Relaxed structures: Mn2Co4AlGe

In Mn2Co4AlGe, one Mn atom in 8 was replaced by Mg or Cd. All runs used one cell of 32 atoms, in which the atoms and the lattice relaxed.

Mn2Co4AlGe (R-3m), spin-polarized, relaxed in r2SCAN+rVV10:
{"group": "R-3m", "cell": {"a": 4.0, "c": 19.595}, "sites": [["Al", "3a", 0, 0, 0], ["Co", "6c", 0, 0, 0.1258], ["Co", "6c", 0, 0, 0.3759], ["Ge", "3b", 0, 0, 0.5], ["Mn", "6c", 0, 0, 0.2516]]}

Mg substituting for Mn in Mn2Co4AlGe (R-3m), 1 in 8, spin-polarized, relaxed in r2SCAN:
{"group": "R3m", "cell": {"a": 8.04, "c": 19.694}, "sites": [["Al", "3a", 0, 0, 0.5001], ["Al", "9b", 0.0009, 0.5005, 0.4997], ["Co", "3a", 0, 0, 0.1215], ["Co", "3a", 0, 0, 0.3768], ["Co", "3a", 0, 0, 0.6257], ["Co", "3a", 0, 0, 0.876], ["Co", "9b", 0.0004, 0.5002, 0.124], ["Co", "9b", 0.0071, 0.5035, 0.6268], ["Co", "9b", 0.1667, 0.3334, 0.7074], ["Co", "9b", 0.1698, 0.3396, 0.2085], ["Ge", "3a", 0, 0, 0], ["Ge", "9b", 0.0004, 0.5002, 0.9998], ["Mg", "3a", 0, 0, 0.2491], ["Mn", "3a", 0, 0, 0.7516], ["Mn", "9b", 0.0002, 0.5001, 0.7518], ["Mn", "9b", 0.1667, 0.3334, 0.5816]]}

Mg substituting for Mn in Mn2Co4AlGe (R-3m), 1 in 8, spin-polarized, relaxed in PBEsol:
{"group": "R3m", "cell": {"a": 7.991, "c": 19.574}, "sites": [["Al", "3a", 0, 0, 0], ["Al", "9b", 0.1672, 0.3344, 0.3336], ["Co", "3a", 0, 0, 0.123], ["Co", "3a", 0, 0, 0.3789], ["Co", "3a", 0, 0, 0.6239], ["Co", "3a", 0, 0, 0.8742], ["Co", "9b", 0.0076, 0.5038, 0.6249], ["Co", "9b", 0.1667, 0.3334, 0.4593], ["Co", "9b", 0.1669, 0.3337, 0.7094], ["Co", "9b", 0.1705, 0.341, 0.2064], ["Ge", "3a", 0, 0, 0.5001], ["Ge", "9b", 0.1667, 0.3333, 0.8334], ["Mg", "3a", 0, 0, 0.251], ["Mn", "3a", 0, 0, 0.7484], ["Mn", "9b", 0.0001, 0.5, 0.2516], ["Mn", "9b", 0.1668, 0.3335, 0.0815]]}

Cd substituting for Mn in Mn2Co4AlGe (R-3m), 1 in 8, spin-polarized, relaxed in r2SCAN:
{"group": "R3m", "cell": {"a": 8.101, "c": 19.839}, "sites": [["Al", "3a", 0, 0, 0.5004], ["Al", "9b", 0.17, 0.34, 0.8349], ["Cd", "3a", 0, 0, 0.7531], ["Co", "3a", 0, 0, 0.124], ["Co", "3a", 0, 0, 0.3746], ["Co", "3a", 0, 0, 0.6259], ["Co", "3a", 0, 0, 0.8792], ["Co", "9b", 0.001, 0.5005, 0.6258], ["Co", "9b", 0.0054, 0.5027, 0.124], ["Co", "9b", 0.1668, 0.3335, 0.2091], ["Co", "9b", 0.1681, 0.3362, 0.7064], ["Ge", "3a", 0, 0, 0.0007], ["Ge", "9b", 0.0084, 0.5042, 0.9978], ["Mn", "3a", 0, 0, 0.2484], ["Mn", "9b", 0.0005, 0.5002, 0.7516], ["Mn", "9b", 0.0007, 0.5004, 0.2482]]}

Cd substituting for Mn in Mn2Co4AlGe (R-3m), 1 in 8, spin-polarized, relaxed in PBEsol:
{"group": "R3m", "cell": {"a": 8.019, "c": 19.642}, "sites": [["Al", "3a", 0, 0, 0.5006], ["Al", "9b", 0.168, 0.3361, 0.834], ["Cd", "3a", 0, 0, 0.7535], ["Co", "3a", 0, 0, 0.1242], ["Co", "3a", 0, 0, 0.3745], ["Co", "3a", 0, 0, 0.6228], ["Co", "3a", 0, 0, 0.882], ["Co", "9b", 0.0004, 0.5002, 0.6258], ["Co", "9b", 0.0131, 0.5066, 0.1249], ["Co", "9b", 0.1668, 0.3336, 0.2091], ["Co", "9b", 0.1716, 0.3431, 0.7056], ["Ge", "3a", 0, 0, 0.001], ["Ge", "9b", 0.0039, 0.5019, 0.9989], ["Mn", "3a", 0, 0, 0.2484], ["Mn", "9b", 0.0006, 0.5003, 0.7514], ["Mn", "9b", 0.0007, 0.5003, 0.2481]]}

Cd substituting for Mn in Mn2Co4AlGe (R-3m), 1 in 8, spin-polarized, relaxed in r2SCAN+rVV10:
{"group": "R3m", "cell": {"a": 8.075, "c": 19.775}, "sites": [["Al", "3a", 0, 0, 0.5004], ["Al", "9b", 0.1699, 0.3397, 0.8349], ["Cd", "3a", 0, 0, 0.7531], ["Co", "3a", 0, 0, 0.124], ["Co", "3a", 0, 0, 0.3746], ["Co", "3a", 0, 0, 0.6257], ["Co", "3a", 0, 0, 0.8792], ["Co", "9b", 0.001, 0.5005, 0.6258], ["Co", "9b", 0.0057, 0.5028, 0.124], ["Co", "9b", 0.1668, 0.3336, 0.2091], ["Co", "9b", 0.1682, 0.3364, 0.7064], ["Ge", "3a", 0, 0, 0.0007], ["Ge", "9b", 0.008, 0.504, 0.9979], ["Mn", "3a", 0, 0, 0.2485], ["Mn", "9b", 0.0005, 0.5002, 0.7516], ["Mn", "9b", 0.0007, 0.5004, 0.2482]]}
